Relaxed structures from a DFT study of B substituting for Si at the (101) twin boundary in C54 TiSi2

They can include metastable forms and reference structures, such as a clean host or a free molecule. Learned potentials proposed many of the starting structures, and made any amorphous part.

A slab (112 Si and 56 Ti atoms), relaxed in r2SCAN with the first 20 atoms held:
168
Lattice="8.228 4.885 0 -8.228 4.885 0 0 0 39.89" pbc="T T F"
Ti 1.039 1.684 16.907
Ti -5.15 4.126 16.907
Ti 3.078 4.126 16.907
Ti 1.039 6.569 16.907
Si 2.454 2.659 18.899
Ti -3.07 2.854 18.903
Si -0.406 2.855 18.904
Si -6.565 5.101 18.899
Si 1.663 5.101 18.899
Si -3.705 5.297 18.904
Ti -1.041 5.296 18.903
Si 4.523 5.297 18.904
Ti 7.187 5.296 18.903
Si 2.454 7.544 18.899
Ti -3.07 7.739 18.903
Si -0.406 7.74 18.904
Ti 1.041 1.681 20.889
Ti -5.151 4.123 20.889
Ti 3.077 4.123 20.889
Ti 1.041 6.566 20.889
Si 1.535 3.138 6.353
Si -3.587 3.261 6.38
Si -5.609 5.851 6.443
Si 1.377 8.614 6.446
Si -0.475 0.764 6.52
Ti -1.056 3.182 6.485
Si 4.449 3.211 6.492
Ti 5.183 5.648 6.527
Ti -3.049 5.659 6.499
Ti -1.137 8.082 6.506
Si -0.471 5.65 6.57
Si 2.788 6.592 6.588
Ti 3.065 4.389 8.393
Ti 1.035 1.869 8.507
Ti -5.154 4.319 8.468
Si -2.343 4.337 8.542
Si 0.346 4.342 8.482
Si -4.417 6.806 8.55
Ti 1.013 6.822 8.471
Si -1.749 1.907 8.563
Si 5.852 4.337 8.569
Si -1.794 6.781 8.57
Si 0.235 9.231 8.594
Si 3.916 6.777 8.694
Ti -1.031 0.628 10.637
Ti -3.078 3.066 10.63
Si -0.279 3.076 10.615
Si 2.376 3.11 10.574
Ti 5.145 3.06 10.64
Si -6.47 5.531 10.617
Si -3.818 5.504 10.629
Ti -1.031 5.507 10.622
Si 1.74 5.545 10.587
Si 2.354 7.979 10.613
Si 4.414 5.486 10.684
Si -0.309 7.946 10.651
Si -2.358 1.799 12.707
Si 0.309 1.799 12.693
Si -4.423 4.236 12.703
Si -1.74 4.242 12.701
Ti 1.035 4.24 12.694
Si 3.793 4.232 12.72
Si 6.478 4.237 12.706
Ti -5.142 6.684 12.693
Si -2.364 6.677 12.705
Si 0.315 6.677 12.7
Ti 3.081 6.678 12.7
Ti 1.028 9.123 12.704
Si -0.3 0.524 14.767
Si 1.759 2.946 14.787
Si -3.807 2.964 14.767
Ti -1.028 2.963 14.773
Si 4.422 2.961 14.772
Si -5.87 5.39 14.787
Ti -3.081 5.402 14.774
Si -0.303 5.407 14.766
Si 2.354 5.39 14.793
Ti 5.146 5.404 14.774
Ti -1.028 7.848 14.773
Si 1.76 7.831 14.791
Si -1.757 1.69 16.836
Si -2.354 4.132 16.836
Si 5.874 4.133 16.837
Si -1.757 6.575 16.836
Si 0.292 4.123 16.863
Si -4.404 6.565 16.864
Si 3.824 6.566 16.862
Si 0.292 9.009 16.862
Si 0.292 4.122 20.944
Si -4.402 6.564 20.943
Si 3.826 6.564 20.943
Si 0.291 9.007 20.943
Si -1.755 1.69 20.973
Si -2.355 4.132 20.972
Si 5.873 4.133 20.973
Si -1.757 6.575 20.972
Si -0.304 0.526 23.039
Si 1.76 2.939 23.004
Si -3.805 2.967 23.037
Ti -1.03 2.967 23.04
Si 4.423 2.968 23.039
Si -5.872 5.382 23.003
Ti -3.082 5.407 23.038
Si -0.305 5.411 23.038
Si 2.358 5.382 23.004
Ti 5.148 5.409 23.04
Si 1.76 7.824 23.004
Ti -1.029 7.851 23.038
Si -2.363 1.808 25.119
Si 0.308 1.79 25.109
Si -4.425 4.228 25.103
Si -1.747 4.25 25.118
Ti 1.031 4.23 25.085
Si 3.807 4.231 25.109
Si 6.479 4.249 25.116
Ti -5.143 6.672 25.083
Si -2.36 6.693 25.112
Si 0.311 6.674 25.108
Ti 3.084 6.67 25.085
Ti 1.032 9.114 25.085
Ti -1.025 0.635 27.204
Ti -3.083 3.078 27.212
Si -0.31 3.078 27.192
Si 2.36 3.06 27.165
Ti 5.15 3.072 27.202
Si -6.476 5.5 27.166
Si -3.79 5.511 27.161
Ti -1.033 5.519 27.207
Si 1.743 5.504 27.174
Si 4.424 5.515 27.187
Si 2.368 7.938 27.174
Si -0.308 7.956 27.183
Ti 1.036 1.898 29.239
Ti -5.143 4.332 29.244
Ti 3.075 4.337 29.248
Si -4.42 6.758 29.199
Si 0.309 9.217 29.241
Si -1.755 1.931 29.286
Si 0.286 4.341 29.275
Si -2.383 4.387 29.315
Si 5.881 4.374 29.282
Si -1.737 6.82 29.303
Ti 1.032 6.771 29.259
Si 3.82 6.778 29.269
Si 4.316 3.166 31.182
Si -0.238 0.748 31.306
Si 1.743 3.172 31.323
Si -5.858 5.605 31.311
Si 2.357 5.612 31.332
Si 1.794 8.051 31.311
Ti -1.054 3.146 31.415
Si -3.794 3.19 31.372
Si -0.336 5.598 31.404
Ti 5.168 5.596 31.428
Ti -1.007 8.084 31.417
Ti -3.072 5.66 31.477
Si 0.485 6.929 33.299
Si -2.773 7.816 33.281
Ti 3.055 2.022 33.355
Si 0.464 2.058 33.441
Ti -7.122 4.475 33.363
Si -4.53 4.466 33.383
Ti 1.123 4.462 33.415
Si 6.837 4.954 33.447
Ti 3.035 6.916 33.396
Si 3.636 4.519 33.493
Si -2.678 2.132 33.566
Si -1.228 3.914 33.887

A slab (1 B, 111 Si and 56 Ti atoms), relaxed in r2SCAN with the first 20 atoms held:
168
Lattice="8.228 4.885 0 -8.228 4.885 0 0 0 39.89" pbc="T T F"
Ti 1.039 1.684 16.907
Ti -5.15 4.126 16.907
Ti 3.078 4.126 16.907
Ti 1.039 6.569 16.907
Si 2.454 2.659 18.899
Ti -3.07 2.854 18.903
Si -0.406 2.855 18.904
Si -6.565 5.101 18.899
Si 1.663 5.101 18.899
Si -3.705 5.297 18.904
Ti -1.041 5.296 18.903
Si 4.523 5.297 18.904
Ti 7.187 5.296 18.903
Si 2.454 7.544 18.899
Ti -3.07 7.739 18.903
Si -0.406 7.74 18.904
Ti 1.041 1.681 20.889
Ti -5.151 4.123 20.889
Ti 3.077 4.123 20.889
Ti 1.041 6.566 20.889
Si 1.535 3.138 6.353
Si -3.586 3.261 6.38
Si -5.609 5.851 6.443
Si 1.377 8.614 6.446
Si -0.475 0.764 6.52
Ti -1.056 3.182 6.485
Si 4.449 3.211 6.492
Ti 5.183 5.648 6.527
Ti -3.049 5.659 6.498
Ti -1.137 8.082 6.506
Si -0.471 5.65 6.57
Si 2.788 6.593 6.588
Ti 3.065 4.389 8.393
Ti 1.035 1.869 8.507
Ti -5.154 4.319 8.468
Si -2.343 4.337 8.542
Si 0.346 4.342 8.482
Si -4.417 6.806 8.55
Ti 1.013 6.822 8.471
Si -1.749 1.907 8.562
Si 5.852 4.337 8.569
Si -1.793 6.781 8.57
Si 0.235 9.231 8.594
Si 3.917 6.777 8.694
Ti -1.031 0.628 10.637
Ti -3.077 3.066 10.629
Si -0.279 3.076 10.615
Si 2.376 3.11 10.574
Ti 5.145 3.06 10.64
Si -6.47 5.531 10.616
Si -3.818 5.504 10.628
Ti -1.031 5.507 10.622
Si 1.74 5.545 10.587
Si 2.354 7.98 10.613
Si 4.415 5.486 10.684
Si -0.309 7.946 10.651
Si -2.358 1.799 12.707
Si 0.309 1.799 12.692
Si -4.423 4.236 12.703
Si -1.74 4.242 12.701
Ti 1.035 4.24 12.694
Si 3.793 4.232 12.72
Si 6.478 4.237 12.706
Ti -5.142 6.684 12.692
Si -2.364 6.677 12.705
Si 0.315 6.677 12.7
Ti 3.081 6.678 12.7
Ti 1.028 9.123 12.704
Si -0.3 0.524 14.766
Si 1.759 2.946 14.787
Si -3.807 2.964 14.767
Ti -1.028 2.963 14.773
Si 4.422 2.961 14.772
Si -5.87 5.39 14.787
Ti -3.081 5.402 14.774
Si -0.303 5.407 14.767
Si 2.354 5.39 14.793
Ti 5.146 5.404 14.774
Ti -1.028 7.848 14.773
Si 1.76 7.832 14.791
Si -1.756 1.691 16.836
Si -2.355 4.132 16.837
Si 5.875 4.133 16.837
Si -1.757 6.575 16.836
Si 0.292 4.123 16.863
Si -4.404 6.565 16.864
Si 3.824 6.566 16.862
Si 0.292 9.009 16.862
Si 0.291 4.122 20.943
Si -4.402 6.563 20.943
Si 3.827 6.564 20.944
Si 0.292 9.006 20.943
Si -1.757 1.69 20.972
Si -2.354 4.133 20.973
Si 5.874 4.132 20.972
Si -1.756 6.575 20.972
Si -0.304 0.524 23.036
Si 1.761 2.939 23.003
Si -3.805 2.968 23.038
Ti -1.028 2.965 23.037
Si 4.423 2.967 23.036
Si -5.869 5.382 23.004
Ti -3.079 5.409 23.038
Si -0.304 5.411 23.038
Si 2.356 5.382 23.003
Ti 5.148 5.407 23.038
Si 1.761 7.825 23.004
Ti -1.03 7.85 23.039
Si -2.356 1.805 25.11
Si 0.315 1.787 25.104
Si -4.42 4.233 25.11
Si -1.75 4.249 25.112
Ti 1.032 4.229 25.085
Si 3.804 4.227 25.1
Si 6.483 4.248 25.118
Ti -5.144 6.67 25.087
Si -2.364 6.692 25.12
Si 0.309 6.675 25.107
Ti 3.087 6.672 25.084
Ti 1.033 9.115 25.087
Ti -1.031 0.636 27.209
Ti -3.076 3.071 27.198
Si -0.316 3.066 27.17
Si 2.374 3.054 27.173
Ti 5.144 3.079 27.216
Si -6.487 5.507 27.177
Si -3.809 5.515 27.188
Ti -1.024 5.516 27.198
Si 1.758 5.502 27.164
Si 4.442 5.509 27.156
Si -0.305 7.962 27.187
Si 2.364 7.95 27.166
Si 0.322 4.317 29.207
Ti 3.094 4.332 29.243
Ti 1.044 6.784 29.241
Si 3.82 6.756 29.192
Si -1.728 1.95 29.316
Ti 1.042 1.889 29.27
Ti -5.161 4.338 29.259
Si -2.357 4.368 29.272
Si 5.859 4.388 29.322
Si -4.401 6.778 29.28
Si -1.76 6.804 29.28
Si 0.277 9.231 29.271
Si -3.971 3.148 31.183
Si -0.157 5.617 31.206
Si 1.821 3.165 31.332
Si 2.408 5.612 31.319
Si 1.718 8.079 31.344
Si -0.347 0.754 31.392
Si 4.473 3.213 31.406
Si -5.908 5.617 31.376
Ti -3.136 5.59 31.404
Ti -1.029 8.022 31.394
Ti -1.013 3.247 31.462
Ti 5.179 5.675 31.477
B -2.589 7.067 32.938
Si -2.835 3.024 33.243
Si -1.387 5.33 33.252
Si 0.563 2.079 33.356
Ti 3.198 2.065 33.385
Ti -7.337 4.471 33.392
Ti 1.133 4.505 33.371
Ti 3.001 6.94 33.364
Si -4.732 4.52 33.525
Si 3.822 4.558 33.484
Si 0.448 6.956 33.471
Si 6.307 3.941 33.688

A slab (1 B, 111 Si and 56 Ti atoms), relaxed in r2SCAN with the first 20 atoms held:
168
Lattice="8.228 4.885 0 -8.228 4.885 0 0 0 39.89" pbc="T T F"
Ti 1.039 1.684 16.907
Ti -5.15 4.126 16.907
Ti 3.078 4.126 16.907
Ti 1.039 6.569 16.907
Si 2.454 2.659 18.899
Ti -3.07 2.854 18.903
Si -0.406 2.855 18.904
Si -6.565 5.101 18.899
Si 1.663 5.101 18.899
Si -3.705 5.297 18.904
Ti -1.041 5.296 18.903
Si 4.523 5.297 18.904
Ti 7.187 5.296 18.903
Si 2.454 7.544 18.899
Ti -3.07 7.739 18.903
Si -0.406 7.74 18.904
Ti 1.041 1.681 20.889
Ti -5.151 4.123 20.889
Ti 3.077 4.123 20.889
Ti 1.041 6.566 20.889
Si 1.536 3.14 6.354
Si -3.586 3.261 6.381
Si -5.61 5.852 6.444
Si 1.377 8.614 6.447
Si -0.476 0.764 6.52
Ti -1.056 3.183 6.485
Si 4.45 3.212 6.492
Ti 5.183 5.648 6.527
Ti -3.049 5.659 6.499
Ti -1.137 8.082 6.506
Si -0.471 5.65 6.57
Si 2.788 6.592 6.588
Ti 3.065 4.389 8.393
Ti 1.035 1.869 8.508
Ti -5.154 4.319 8.468
Si -2.343 4.337 8.542
Si 0.346 4.342 8.482
Si -4.417 6.806 8.55
Ti 1.013 6.822 8.471
Si -1.749 1.907 8.563
Si 5.852 4.337 8.569
Si -1.793 6.781 8.57
Si 0.235 9.231 8.594
Si 3.917 6.777 8.694
Ti -1.031 0.628 10.637
Ti -3.078 3.067 10.63
Si -0.279 3.076 10.615
Si 2.376 3.11 10.574
Ti 5.145 3.06 10.64
Si -6.47 5.531 10.617
Si -3.818 5.504 10.629
Ti -1.031 5.507 10.622
Si 1.74 5.545 10.587
Si 2.354 7.98 10.613
Si 4.414 5.486 10.684
Si -0.309 7.946 10.651
Si -2.359 1.799 12.707
Si 0.309 1.799 12.693
Si -4.423 4.237 12.703
Si -1.74 4.242 12.701
Ti 1.035 4.24 12.694
Si 3.793 4.232 12.72
Si 6.478 4.237 12.707
Ti -5.142 6.684 12.693
Si -2.364 6.677 12.705
Si 0.315 6.677 12.7
Ti 3.081 6.678 12.7
Ti 1.028 9.123 12.704
Si -0.3 0.524 14.767
Si 1.759 2.946 14.787
Si -3.807 2.964 14.767
Ti -1.028 2.963 14.773
Si 4.422 2.961 14.772
Si -5.87 5.39 14.787
Ti -3.081 5.402 14.774
Si -0.303 5.407 14.767
Si 2.354 5.39 14.793
Ti 5.146 5.404 14.774
Ti -1.028 7.848 14.773
Si 1.76 7.832 14.791
Si -1.756 1.691 16.836
Si -2.354 4.133 16.837
Si 5.875 4.133 16.837
Si -1.757 6.575 16.836
Si 0.292 4.123 16.863
Si -4.404 6.565 16.864
Si 3.824 6.566 16.862
Si 0.292 9.009 16.862
Si 0.291 4.122 20.944
Si -4.401 6.564 20.943
Si 3.826 6.563 20.943
Si 0.291 9.006 20.943
Si -1.756 1.69 20.973
Si -2.353 4.132 20.972
Si 5.873 4.133 20.973
Si -1.757 6.575 20.973
Si -0.305 0.525 23.036
Si 1.762 2.941 23.004
Si -3.805 2.966 23.036
Ti -1.03 2.965 23.039
Si 4.422 2.968 23.038
Si -5.872 5.382 23.003
Ti -3.081 5.407 23.036
Si -0.305 5.411 23.037
Si 2.357 5.383 23.004
Ti 5.149 5.409 23.039
Si 1.76 7.825 23.004
Ti -1.03 7.852 23.038
Si -2.365 1.809 25.12
Si 0.31 1.787 25.102
Si -4.426 4.228 25.1
Ti 1.029 4.231 25.085
Si 3.808 4.233 25.105
Si -1.75 4.251 25.113
Si 6.482 4.252 25.117
Ti -5.142 6.67 25.083
Si -2.358 6.693 25.107
Si 0.31 6.675 25.108
Ti 3.083 6.672 25.086
Ti 1.033 9.114 25.086
Ti -1.026 0.637 27.214
Ti -3.075 3.078 27.217
Si -0.316 3.071 27.169
Si 2.352 3.062 27.157
Ti 5.145 3.073 27.189
Si -6.484 5.497 27.173
Si -3.783 5.503 27.152
Ti -1.034 5.516 27.208
Si 1.75 5.512 27.166
Si 4.424 5.521 27.186
Si 2.38 7.95 27.173
Si -0.305 7.958 27.183
Si 0.293 4.318 29.225
Ti 3.08 4.345 29.232
Si -4.451 6.748 29.156
Si -1.736 1.949 29.328
Ti 1.028 1.888 29.252
Ti -5.152 4.328 29.26
Si -2.387 4.391 29.329
Si 5.88 4.369 29.258
Si -1.755 6.826 29.289
Ti 1.042 6.779 29.261
Si 3.841 6.791 29.282
Si 0.296 9.216 29.274
Si 4.319 3.147 31.093
Si -0.188 5.628 31.218
Si 1.772 3.169 31.316
Si -5.899 5.604 31.339
Si 2.399 5.626 31.343
Si 1.754 8.052 31.35
Si -0.319 0.739 31.371
Si -3.76 3.186 31.434
Ti 5.146 5.559 31.376
Ti -1.016 3.214 31.493
Ti -3.099 5.675 31.462
Ti -1.075 8.041 31.459
B 5.183 3.398 32.853
Ti 3.15 2.093 33.314
Si -1.322 5.347 33.259
Si 0.477 2.045 33.358
Ti -7.2 4.467 33.401
Si -4.578 4.511 33.37
Ti 1.151 4.472 33.377
Ti 3.016 6.947 33.424
Si -2.616 2.009 33.501
Si 6.649 4.696 33.477
Si 0.454 6.939 33.513
Si 3.743 4.597 33.609

A slab (1 B, 111 Si and 56 Ti atoms, net moment 0.7 μB), relaxed in r2SCAN with the first 20 atoms held:
168
Lattice="8.228 4.885 0 -8.228 4.885 0 0 0 39.89" pbc="T T F"
Ti 1.039 1.684 16.907
Ti -5.15 4.126 16.907
Ti 3.078 4.126 16.907
Ti 1.039 6.569 16.907
Si 2.454 2.659 18.899
Ti -3.07 2.854 18.903
Si -0.406 2.855 18.904
Si -6.565 5.101 18.899
Si 1.663 5.101 18.899
Si -3.705 5.297 18.904
Ti -1.041 5.296 18.903
Si 4.523 5.297 18.904
Ti 7.187 5.296 18.903
Si 2.454 7.544 18.899
Ti -3.07 7.739 18.903
Si -0.406 7.74 18.904
Ti 1.041 1.681 20.889
Ti -5.151 4.123 20.889
Ti 3.077 4.123 20.889
Ti 1.041 6.566 20.889
Si 1.536 3.139 6.354
Si -3.586 3.261 6.379
Si -5.609 5.852 6.443
Si 1.377 8.615 6.447
Si -0.476 0.764 6.52
Ti -1.056 3.182 6.485
Si 4.45 3.212 6.492
Ti 5.183 5.648 6.527
Ti -3.049 5.66 6.498
Ti -1.137 8.082 6.506
Si -0.471 5.65 6.57
Si 2.788 6.594 6.589
Ti 3.065 4.389 8.393
Ti 1.035 1.869 8.507
Ti -5.154 4.319 8.468
Si -2.343 4.337 8.542
Si 0.346 4.342 8.482
Si -4.417 6.806 8.55
Ti 1.013 6.822 8.471
Si -1.749 1.907 8.562
Si 5.852 4.337 8.569
Si -1.793 6.781 8.57
Si 0.235 9.231 8.594
Si 3.917 6.777 8.694
Ti -1.031 0.628 10.637
Ti -3.077 3.066 10.629
Si -0.279 3.076 10.615
Si 2.376 3.11 10.574
Ti 5.145 3.06 10.64
Si -6.47 5.531 10.616
Si -3.818 5.504 10.628
Ti -1.031 5.507 10.622
Si 1.74 5.545 10.587
Si 2.354 7.98 10.613
Si 4.415 5.486 10.684
Si -0.309 7.946 10.651
Si -2.358 1.799 12.707
Si 0.309 1.799 12.692
Si -4.423 4.236 12.702
Si -1.74 4.242 12.701
Ti 1.035 4.24 12.694
Si 3.793 4.232 12.72
Si 6.478 4.237 12.706
Ti -5.142 6.684 12.693
Si -2.364 6.677 12.705
Si 0.315 6.677 12.7
Ti 3.081 6.678 12.7
Ti 1.028 9.123 12.704
Si -0.3 0.524 14.766
Si 1.759 2.946 14.787
Si -3.807 2.964 14.767
Ti -1.028 2.963 14.773
Si 4.422 2.961 14.772
Si -5.871 5.39 14.787
Ti -3.081 5.402 14.774
Si -0.303 5.407 14.766
Si 2.354 5.39 14.793
Ti 5.146 5.404 14.774
Ti -1.028 7.848 14.773
Si 1.76 7.831 14.791
Si -1.756 1.69 16.836
Si -2.355 4.132 16.837
Si 5.875 4.133 16.836
Si -1.757 6.575 16.836
Si 0.292 4.123 16.863
Si -4.404 6.565 16.864
Si 3.824 6.566 16.862
Si 0.292 9.009 16.862
Si 0.292 4.121 20.942
Si -4.402 6.564 20.943
Si 3.826 6.563 20.944
Si 0.29 9.007 20.944
Si -1.756 1.689 20.972
Si -2.354 4.132 20.972
Si 5.874 4.133 20.973
Si -1.756 6.575 20.973
Si -0.303 0.526 23.042
Si 1.759 2.94 23.007
Si -3.803 2.965 23.037
Ti -1.029 2.964 23.037
Si 4.421 2.969 23.036
Si -5.871 5.382 23.005
Ti -3.082 5.407 23.034
Si -0.305 5.41 23.037
Si 2.357 5.383 23.005
Ti 5.15 5.408 23.04
Si 1.761 7.825 23.003
Ti -1.029 7.853 23.037
Si -2.362 1.805 25.12
Si 0.309 1.789 25.115
Si -4.426 4.23 25.101
Si -1.748 4.246 25.108
Ti 1.03 4.23 25.09
Si 3.807 4.235 25.106
Si 6.481 4.252 25.118
Ti -5.144 6.674 25.087
Si -2.358 6.691 25.106
Si 0.311 6.675 25.103
Ti 3.084 6.672 25.09
Ti 1.035 9.113 25.085
Ti -1.018 0.636 27.214
Ti -3.073 3.075 27.209
Si -0.304 3.079 27.204
Si 2.36 3.065 27.17
Ti 5.142 3.073 27.19
Si -6.47 5.501 27.172
Si -3.805 5.511 27.158
Ti -1.03 5.508 27.176
Si 1.744 5.513 27.179
Si 4.42 5.519 27.189
Si 2.373 7.944 27.181
Si -0.302 7.954 27.176
Si -4.421 6.772 29.216
Si -1.786 6.842 29.211
Si 0.33 9.213 29.245
Si -1.72 1.943 29.324
Ti 1.034 1.895 29.257
Ti -5.116 4.33 29.259
Si 0.35 4.331 29.306
Ti 3.089 4.342 29.254
Si -2.368 4.362 29.294
Si 5.884 4.369 29.275
Ti 1.005 6.765 29.273
Si 3.832 6.782 29.281
B -0.751 5.577 30.595
Si -0.295 0.721 31.34
Si 4.366 3.165 31.262
Si -5.908 5.585 31.311
Si 2.383 5.593 31.345
Si -3.712 3.149 31.416
Si 1.745 3.177 31.353
Ti -3.133 5.632 31.379
Ti 5.158 5.567 31.38
Ti -0.948 7.92 31.358
Si 1.784 8.001 31.355
Ti -0.997 3.247 31.452
Si -0.978 5.523 32.706
Si -4.567 4.438 33.312
Si -2.68 7.343 33.336
Si 0.313 2.006 33.388
Ti 3.027 1.983 33.371
Si 3.754 4.435 33.389
Ti -7.129 4.465 33.392
Si 6.778 4.552 33.4
Ti 3.133 6.849 33.405
Ti 1.18 4.408 33.467
Si -2.509 1.84 33.584
Si 0.611 6.944 33.594

A slab (1 B, 111 Si and 56 Ti atoms), relaxed in r2SCAN with the first 20 atoms held:
168
Lattice="8.228 4.885 0 -8.228 4.885 0 0 0 39.89" pbc="T T F"
Ti 1.039 1.684 16.907
Ti -5.15 4.126 16.907
Ti 3.078 4.126 16.907
Ti 1.039 6.569 16.907
Si 2.454 2.659 18.899
Ti -3.07 2.854 18.903
Si -0.406 2.855 18.904
Si -6.565 5.101 18.899
Si 1.663 5.101 18.899
Si -3.705 5.297 18.904
Ti -1.041 5.296 18.903
Si 4.523 5.297 18.904
Ti 7.187 5.296 18.903
Si 2.454 7.544 18.899
Ti -3.07 7.739 18.903
Si -0.406 7.74 18.904
Ti 1.041 1.681 20.889
Ti -5.151 4.123 20.889
Ti 3.077 4.123 20.889
Ti 1.041 6.566 20.889
Si 1.536 3.139 6.354
Si -3.586 3.261 6.38
Si -5.61 5.851 6.443
Si 1.378 8.613 6.446
Si -0.475 0.764 6.52
Ti -1.056 3.182 6.485
Si 4.449 3.211 6.492
Ti 5.183 5.648 6.527
Ti -3.049 5.659 6.499
Ti -1.137 8.082 6.506
Si -0.471 5.65 6.57
Si 2.788 6.592 6.588
Ti 3.065 4.389 8.393
Ti 1.034 1.869 8.507
Ti -5.154 4.319 8.468
Si -2.343 4.337 8.542
Si 0.346 4.342 8.482
Si -4.417 6.806 8.55
Ti 1.013 6.822 8.471
Si -1.75 1.907 8.563
Si 5.852 4.337 8.569
Si -1.794 6.78 8.57
Si 0.235 9.23 8.594
Si 3.916 6.777 8.693
Ti -1.031 0.628 10.637
Ti -3.078 3.066 10.629
Si -0.279 3.076 10.615
Si 2.376 3.11 10.574
Ti 5.145 3.059 10.64
Si -6.47 5.531 10.617
Si -3.818 5.504 10.629
Ti -1.031 5.507 10.622
Si 1.74 5.545 10.587
Si 2.354 7.979 10.613
Si 4.414 5.486 10.684
Si -0.309 7.946 10.651
Si -2.359 1.799 12.707
Si 0.309 1.799 12.693
Si -4.423 4.236 12.703
Si -1.74 4.242 12.701
Ti 1.035 4.24 12.694
Si 3.793 4.232 12.72
Si 6.478 4.237 12.706
Ti -5.142 6.684 12.693
Si -2.364 6.677 12.705
Si 0.315 6.677 12.7
Ti 3.081 6.678 12.7
Ti 1.028 9.123 12.704
Si -0.3 0.524 14.766
Si 1.759 2.946 14.787
Si -3.807 2.964 14.767
Ti -1.029 2.963 14.773
Si 4.422 2.961 14.772
Si -5.871 5.39 14.787
Ti -3.081 5.402 14.774
Si -0.303 5.407 14.767
Si 2.354 5.39 14.793
Ti 5.146 5.404 14.774
Ti -1.028 7.848 14.773
Si 1.761 7.831 14.791
Si -1.756 1.691 16.836
Si -2.355 4.132 16.837
Si 5.875 4.133 16.837
Si -1.757 6.575 16.836
Si 0.292 4.123 16.863
Si -4.404 6.565 16.864
Si 3.824 6.566 16.862
Si 0.292 9.009 16.862
Si 0.291 4.122 20.943
Si -4.402 6.563 20.943
Si 3.827 6.563 20.943
Si 0.29 9.007 20.944
Si -1.757 1.69 20.972
Si -2.354 4.133 20.972
Si 5.875 4.133 20.972
Si -1.756 6.575 20.973
Si -0.303 0.526 23.041
Si 1.758 2.94 23.007
Si -3.803 2.966 23.037
Ti -1.029 2.965 23.036
Si 4.422 2.967 23.034
Si -5.871 5.382 23.004
Ti -3.081 5.408 23.036
Si -0.305 5.411 23.036
Si 2.356 5.384 23.004
Ti 5.149 5.407 23.039
Si 1.761 7.826 23.003
Ti -1.03 7.853 23.038
Si -2.357 1.807 25.113
Si 0.307 1.79 25.116
Si -4.427 4.23 25.101
Si -1.747 4.248 25.108
Ti 1.029 4.231 25.091
Si 3.801 4.23 25.098
Si 6.482 4.253 25.119
Ti -5.147 6.672 25.087
Si -2.361 6.694 25.112
Si 0.307 6.677 25.104
Ti 3.084 6.672 25.088
Ti 1.032 9.115 25.086
Ti -1.023 0.636 27.219
Ti -3.07 3.074 27.202
Si -0.302 3.077 27.208
Si 2.364 3.061 27.173
Ti 5.143 3.077 27.203
Si -6.481 5.507 27.177
Si -3.814 5.514 27.159
Ti -1.027 5.511 27.177
Si 1.745 5.51 27.177
Si 4.436 5.511 27.156
Si 2.358 7.948 27.172
Si -0.301 7.961 27.184
Ti 3.099 4.332 29.249
Si -4.403 6.772 29.246
Si -1.794 6.847 29.213
Si 3.822 6.755 29.203
Si -1.715 1.946 29.329
Ti 1.041 1.895 29.274
Ti -5.131 4.334 29.252
Si 0.378 4.333 29.293
Si -2.36 4.359 29.279
Si 5.87 4.391 29.32
Ti 0.997 6.771 29.264
Si 0.301 9.226 29.274
B -0.751 5.565 30.566
Si -3.951 3.156 31.195
Si 4.448 3.186 31.32
Si -5.886 5.583 31.345
Si 2.4 5.58 31.333
Si -0.351 0.713 31.428
Si 1.813 3.17 31.352
Ti -0.946 3.264 31.428
Ti -3.108 5.585 31.398
Ti -0.944 7.899 31.352
Si 1.742 8.005 31.359
Ti 5.158 5.649 31.456
Si -0.905 5.516 32.683
Si -2.725 2.974 33.189
Si 0.498 2.035 33.34
Ti 3.116 2.015 33.38
Si 6.721 4.44 33.439
Ti -7.123 4.47 33.42
Si 3.902 4.454 33.414
Ti 3.11 6.876 33.36
Si -2.566 7.159 33.395
Ti 1.271 4.431 33.48
Si -4.567 4.485 33.513
Si 0.603 6.965 33.643
